Relaxed structures from a DFT study of one He atom in amorphous Nb2O5

They can include metastable forms, forms that only their symmetry keeps from distorting, and reference structures, such as a clean host or a free molecule. Many lattices were held, and may come from another functional. Learned potentials proposed many of the starting structures, and made any amorphous part.

A cell of the film with one added He (1 He, 30 Nb and 75 O atoms), relaxed in r2SCAN+rVV10:
106
Lattice="11.51 -0.0138 0.5725 -0.0095 10.7479 0.6406 0.5719 0.6494 11.3502" pbc="T T T"
O 5.192 1.591 0.388
Nb 3.166 1.673 0.409
O 10.005 1.401 0.722
O 5.382 5.455 0.674
Nb 2.363 6.63 0.775
O 10.449 5.362 0.932
Nb 5.674 3.284 1.03
Nb 10.078 7.297 0.989
O 3.725 3.353 1.16
O 3.968 7.706 1.371
O 7.43 2.604 1.492
O 0.699 6.987 1.648
O 1.844 1.252 1.673
He 0.799 3.843 1.799
O 8.165 10.549 1.915
Nb 8.909 1.677 2.227
O 3.072 5.688 2.241
O 6.334 7.538 2.476
Nb 6.662 9.515 2.516
O 5.78 4.511 2.75
Nb 4.893 6.331 2.692
O 9.484 3.363 2.928
O 9.845 7.592 2.899
O 0.881 9.408 3.037
O 10.699 0.853 3.134
Nb 0.846 0.562 3.153
O 5.391 2.173 3.315
O 5.473 10.437 3.506
O 8.213 5.829 3.728
O 2.942 0.38 3.892
O 8.249 1.007 3.885
Nb 11.644 7.796 3.932
O 4.182 7.74 4.004
O 7.811 9.013 4.059
O 0.883 2.17 4.254
Nb 4.592 0.664 4.423
Nb 9.172 4.326 4.48
O 1.276 6.962 4.523
Nb 5.604 3.685 4.576
O 10.927 4.811 4.674
O 4.981 5.594 4.652
Nb 8.449 7.428 4.717
O 7.407 3.319 4.95
O 4.136 2.529 5.235
O 10.198 8.125 5.316
O 1.755 4.504 5.465
O 0.447 10.27 5.503
O 6.737 7.339 5.711
Nb 4.855 7.409 5.692
O 6.444 0.577 5.768
Nb 8.272 1.235 5.788
O 9.747 2.798 5.756
O 4.764 9.418 5.843
Nb 11.713 3.365 6.02
O 8.869 5.899 6.163
Nb 1.311 6.135 6.334
O 5.501 3.932 6.636
O 4.162 0.644 6.668
O 3.269 6.604 6.669
O 0.411 7.75 6.778
O 9.359 10.594 6.9
O 0.551 2.558 7.082
Nb 4.447 2.543 7.271
O 11.13 5.168 7.263
Nb 10.916 9.341 7.271
O 7.869 1.933 7.563
Nb 5.41 9.873 7.695
O 2.832 3.194 7.819
O 4.97 7.948 7.804
Nb 9.335 5.869 8.011
O 9.424 8.014 8.142
O 7.184 9.569 8.233
O 8.54 4.264 8.417
O 1.658 5.916 8.363
O 2.493 8.584 8.661
O 5.539 2.257 8.82
Nb 3.361 6.812 8.755
Nb 1.341 2.409 8.873
O 11.561 9.888 8.911
O 4.773 5.544 8.981
O 1.904 0.613 9.132
Nb 7.371 2.849 9.121
O 7.707 6.588 9.141
O 4.819 10.133 9.462
O 11.05 1.489 9.644
O 10.449 5.946 9.601
Nb 8.213 8.67 9.566
Nb 1.364 9.521 9.805
O 0.516 3.817 9.886
Nb 6.074 6.366 10.17
O 8.935 10.214 10.245
O 8.341 1.909 10.302
O 2.794 2.779 10.282
O 6.719 4.382 10.445
O 4.304 7.532 10.397
O 6.576 8.277 10.502
Nb 11.917 5.654 10.665
O 2.373 6.08 10.706
Nb 9.93 0.719 10.819
O 11.941 7.798 10.807
O 2.591 9.104 11.277
Nb 4.832 9.683 11.307
O 9.117 7.931 11.421
O 11.129 9.899 11.847
O 3.983 11.171 11.943
O 6.433 10.24 12.122

A cell of the film with one added He (1 He, 30 Nb and 75 O atoms), relaxed in r2SCAN+rVV10:
106
Lattice="11.51 -0.0138 0.5725 -0.0095 10.7479 0.6406 0.5719 0.6494 11.3502" pbc="T T T"
Nb 3.161 1.692 0.406
O 5.188 1.575 0.455
O 10.006 1.405 0.713
O 5.422 5.487 0.676
Nb 2.36 6.637 0.766
O 10.457 5.359 0.934
Nb 5.683 3.288 1.019
O 3.727 3.414 1.029
Nb 10.077 7.294 0.989
O 3.968 7.715 1.367
O 7.442 2.617 1.49
O 0.698 6.992 1.647
O 1.862 1.311 1.701
O 8.163 10.559 1.914
Nb 8.917 1.683 2.22
O 3.077 5.7 2.23
O 6.336 7.55 2.482
Nb 6.661 9.524 2.521
O 5.747 4.498 2.74
Nb 4.895 6.337 2.684
O 9.495 3.363 2.93
O 9.847 7.589 2.9
O 0.892 9.413 3.024
O 10.706 0.843 3.116
Nb 0.848 0.56 3.152
O 5.37 2.172 3.321
He 2.732 3.445 3.31
O 5.472 10.431 3.523
O 8.204 5.827 3.721
O 2.933 0.384 3.905
O 8.256 1.012 3.879
Nb 11.647 7.803 3.929
O 4.177 7.739 4
O 7.824 9.022 4.054
O 0.833 2.138 4.291
Nb 4.586 0.662 4.435
Nb 9.164 4.328 4.478
O 1.275 6.963 4.52
Nb 5.593 3.683 4.579
O 4.986 5.596 4.645
O 10.918 4.81 4.678
Nb 8.448 7.43 4.707
O 7.394 3.318 4.94
O 4.143 2.52 5.257
O 10.199 8.125 5.312
O 1.737 4.494 5.472
O 0.446 10.249 5.491
O 6.447 0.547 5.749
Nb 4.85 7.408 5.688
O 6.733 7.351 5.699
Nb 8.263 1.226 5.779
O 9.722 2.808 5.766
O 4.74 9.412 5.852
Nb 11.686 3.364 6.035
O 8.862 5.906 6.157
Nb 1.31 6.133 6.331
O 5.497 3.936 6.644
O 4.177 0.644 6.683
O 3.267 6.597 6.665
O 0.405 7.742 6.779
O 9.361 10.595 6.896
O 0.529 2.564 7.095
Nb 4.447 2.547 7.289
O 11.119 5.171 7.265
Nb 10.911 9.334 7.264
O 7.841 1.928 7.551
Nb 5.41 9.861 7.697
O 2.821 3.187 7.816
O 4.975 7.936 7.808
Nb 9.336 5.875 8.005
O 9.418 8.012 8.134
O 7.187 9.567 8.229
O 8.537 4.267 8.408
O 1.657 5.909 8.36
O 2.496 8.578 8.655
O 5.53 2.275 8.848
Nb 3.363 6.8 8.755
Nb 1.331 2.403 8.876
O 11.556 9.882 8.904
O 4.77 5.534 8.99
O 1.901 0.603 9.118
Nb 7.374 2.853 9.11
O 7.705 6.589 9.144
O 4.824 10.132 9.464
O 11.048 1.476 9.645
O 10.443 5.952 9.602
Nb 8.21 8.668 9.566
Nb 1.365 9.515 9.79
O 0.502 3.816 9.881
Nb 6.075 6.373 10.174
O 8.93 10.213 10.247
O 8.338 1.912 10.294
O 2.77 2.761 10.277
O 6.723 4.379 10.449
O 4.305 7.527 10.395
O 6.575 8.287 10.497
Nb 11.913 5.651 10.661
O 2.368 6.084 10.699
Nb 9.925 0.712 10.821
O 11.938 7.799 10.806
O 2.592 9.107 11.272
Nb 4.825 9.697 11.311
O 9.116 7.926 11.421
O 11.121 9.896 11.852
O 3.973 11.185 11.938
O 6.428 10.248 12.128

A cell of the film with one added He (1 He, 30 Nb and 75 O atoms), relaxed in r2SCAN+rVV10:
106
Lattice="11.51 -0.0138 0.5725 -0.0095 10.7479 0.6406 0.5719 0.6494 11.3502" pbc="T T T"
O 5.174 1.591 0.356
Nb 3.152 1.663 0.402
O 9.991 1.401 0.72
O 5.339 5.44 0.668
Nb 2.368 6.626 0.77
O 10.488 5.372 0.938
Nb 5.651 3.273 1.031
Nb 10.103 7.312 0.985
He 7.956 5.033 1.116
O 3.715 3.336 1.184
O 3.968 7.702 1.366
O 7.395 2.539 1.499
O 0.707 7.004 1.641
O 1.812 1.265 1.658
O 8.178 10.515 1.913
Nb 8.89 1.659 2.228
O 3.063 5.687 2.245
O 6.335 7.525 2.458
Nb 6.664 9.499 2.51
O 5.79 4.511 2.745
Nb 4.888 6.325 2.687
O 9.459 3.358 2.914
O 9.853 7.595 2.897
O 0.887 9.412 3.037
Nb 0.836 0.566 3.147
O 10.684 0.841 3.136
O 5.379 2.176 3.303
Nb 0.139 7.815 3.357
O 5.485 10.439 3.499
O 8.217 5.831 3.73
O 2.943 0.377 3.87
O 8.24 0.995 3.893
O 4.194 7.742 3.996
O 7.802 8.999 4.065
O 0.882 2.169 4.252
Nb 4.589 0.659 4.411
Nb 9.168 4.319 4.47
O 1.277 6.961 4.519
Nb 5.6 3.683 4.57
O 4.972 5.588 4.646
O 10.925 4.803 4.662
Nb 8.456 7.424 4.725
O 7.403 3.318 4.947
O 4.136 2.52 5.229
O 10.204 8.128 5.317
O 1.754 4.505 5.459
O 0.448 10.272 5.502
O 9.744 2.796 5.75
O 6.738 7.326 5.716
Nb 4.859 7.407 5.688
O 6.437 0.588 5.78
Nb 8.272 1.235 5.793
O 4.773 9.419 5.835
Nb 11.712 3.37 6.012
O 8.872 5.897 6.167
Nb 1.312 6.137 6.332
O 5.495 3.928 6.627
O 4.149 0.636 6.663
O 3.272 6.603 6.663
O 0.417 7.753 6.775
O 9.357 10.591 6.902
O 0.545 2.564 7.076
Nb 4.445 2.536 7.262
O 11.132 5.172 7.26
Nb 10.917 9.343 7.268
O 7.879 1.932 7.569
Nb 5.409 9.877 7.69
O 2.831 3.193 7.806
O 4.971 7.952 7.796
Nb 9.335 5.866 8.015
O 9.428 8.011 8.144
O 7.183 9.564 8.232
O 8.538 4.262 8.421
O 1.662 5.918 8.36
O 2.5 8.588 8.646
Nb 3.365 6.818 8.748
O 5.542 2.253 8.808
Nb 1.341 2.412 8.862
O 11.563 9.891 8.906
O 4.78 5.548 8.972
O 1.91 0.617 9.122
Nb 7.37 2.845 9.126
O 7.711 6.586 9.146
O 4.825 10.137 9.462
O 11.053 1.49 9.64
O 10.448 5.936 9.608
Nb 8.214 8.669 9.565
Nb 1.374 9.525 9.794
O 0.527 3.815 9.885
Nb 6.072 6.363 10.169
O 8.938 10.216 10.239
O 8.339 1.904 10.307
O 2.805 2.782 10.268
O 4.308 7.539 10.386
O 6.721 4.381 10.451
O 6.585 8.27 10.512
Nb 11.927 5.654 10.662
O 2.386 6.076 10.701
Nb 9.934 0.718 10.814
O 11.954 7.799 10.793
O 2.597 9.103 11.265
Nb 4.828 9.682 11.305
O 9.145 7.946 11.415
O 11.15 9.905 11.839
O 3.968 11.163 11.955
O 6.426 10.244 12.12

A cell of the film with one added He (1 He, 30 Nb and 75 O atoms), relaxed in r2SCAN+rVV10:
106
Lattice="11.51 -0.0138 0.5725 -0.0095 10.7479 0.6406 0.5719 0.6494 11.3502" pbc="T T T"
O 5.187 1.6 0.362
Nb 3.162 1.67 0.408
O 10 1.394 0.731
O 5.363 5.443 0.674
Nb 2.356 6.625 0.775
O 10.446 5.354 0.937
Nb 5.666 3.285 1.036
Nb 10.074 7.291 0.99
O 3.723 3.341 1.187
O 3.96 7.702 1.371
O 7.425 2.596 1.491
O 0.692 6.99 1.648
O 1.825 1.265 1.665
O 8.17 10.529 1.921
Nb 8.897 1.67 2.235
O 3.061 5.686 2.245
O 6.326 7.528 2.465
Nb 6.659 9.506 2.501
Nb 4.883 6.331 2.697
O 5.787 4.52 2.753
O 9.483 3.356 2.924
O 9.842 7.608 2.897
O 0.89 9.412 3.048
O 10.69 0.852 3.142
Nb 0.84 0.572 3.153
O 5.404 2.182 3.301
O 5.47 10.457 3.463
O 8.227 5.833 3.719
O 2.955 0.372 3.88
O 8.235 1.003 3.894
Nb 11.643 7.803 3.93
O 4.184 7.742 4.015
O 7.776 8.999 4.073
O 0.896 2.173 4.256
Nb 4.608 0.659 4.399
Nb 9.184 4.332 4.472
O 1.267 6.965 4.526
Nb 5.611 3.686 4.574
O 10.941 4.806 4.663
O 4.976 5.592 4.656
Nb 8.451 7.426 4.72
O 7.418 3.334 4.95
O 4.143 2.518 5.22
O 10.194 8.135 5.314
O 1.762 4.507 5.467
O 0.408 10.287 5.502
O 6.748 7.296 5.728
Nb 4.872 7.405 5.699
O 6.424 0.68 5.822
Nb 8.281 1.262 5.8
O 9.756 2.801 5.751
O 4.894 9.435 5.805
Nb 11.723 3.371 6.021
He 2.462 9.075 6.07
O 8.888 5.894 6.158
Nb 1.304 6.138 6.337
O 4.122 0.615 6.646
O 5.501 3.919 6.629
O 3.268 6.596 6.667
O 0.384 7.744 6.779
O 9.337 10.594 6.905
O 0.559 2.557 7.083
Nb 4.456 2.515 7.249
O 11.134 5.158 7.262
Nb 10.895 9.343 7.271
O 7.928 1.942 7.59
Nb 5.409 9.896 7.689
O 2.85 3.171 7.811
O 4.941 7.975 7.78
Nb 9.332 5.872 8.014
O 9.406 8.019 8.141
O 7.177 9.588 8.24
O 8.532 4.275 8.422
O 1.655 5.912 8.364
Nb 3.354 6.814 8.748
O 2.475 8.572 8.672
O 5.562 2.223 8.79
Nb 1.35 2.407 8.869
O 11.556 9.884 8.909
O 4.782 5.555 8.965
O 1.904 0.609 9.138
Nb 7.375 2.845 9.132
O 7.702 6.593 9.141
O 4.799 10.126 9.461
O 11.055 1.486 9.647
O 10.451 5.942 9.597
Nb 8.202 8.674 9.569
Nb 1.35 9.521 9.812
O 0.522 3.811 9.884
Nb 6.07 6.361 10.171
O 8.344 1.91 10.32
O 2.808 2.786 10.275
O 8.932 10.213 10.252
O 6.717 4.384 10.445
O 4.297 7.528 10.393
O 6.566 8.274 10.502
Nb 11.916 5.647 10.67
O 2.369 6.069 10.71
Nb 9.933 0.721 10.82
O 11.938 7.788 10.812
O 2.585 9.101 11.279
Nb 4.818 9.679 11.304
O 9.113 7.928 11.421
O 11.133 9.892 11.842
O 3.975 11.168 11.955
O 6.427 10.236 12.111
